Relaxed crystal structures

K2NaPO4 (I-4), relaxed in r2SCAN+rVV10:
{"group": "I-4", "cell": {"a": 5.899, "c": 6.964}, "sites": [["P", "2a", 0, 0, 0], ["K", "2b", 0, 0, 0.5], ["K", "2c", 0, 0.5, 0.25], ["Na", "2d", 0, 0.5, 0.75], ["O", "8g", 0.1772, 0.1247, 0.126]]}

K2NaPO4 (I-42m), relaxed in r2SCAN+rVV10:
{"group": "I-42m", "cell": {"a": 6.491, "c": 6.006}, "sites": [["P", "2a", 0, 0, 0], ["Na", "2b", 0, 0, 0.5], ["K", "4d", 0, 0.5, 0.25], ["O", "8i", 0.1364, 0.1364, 0.1527]]}
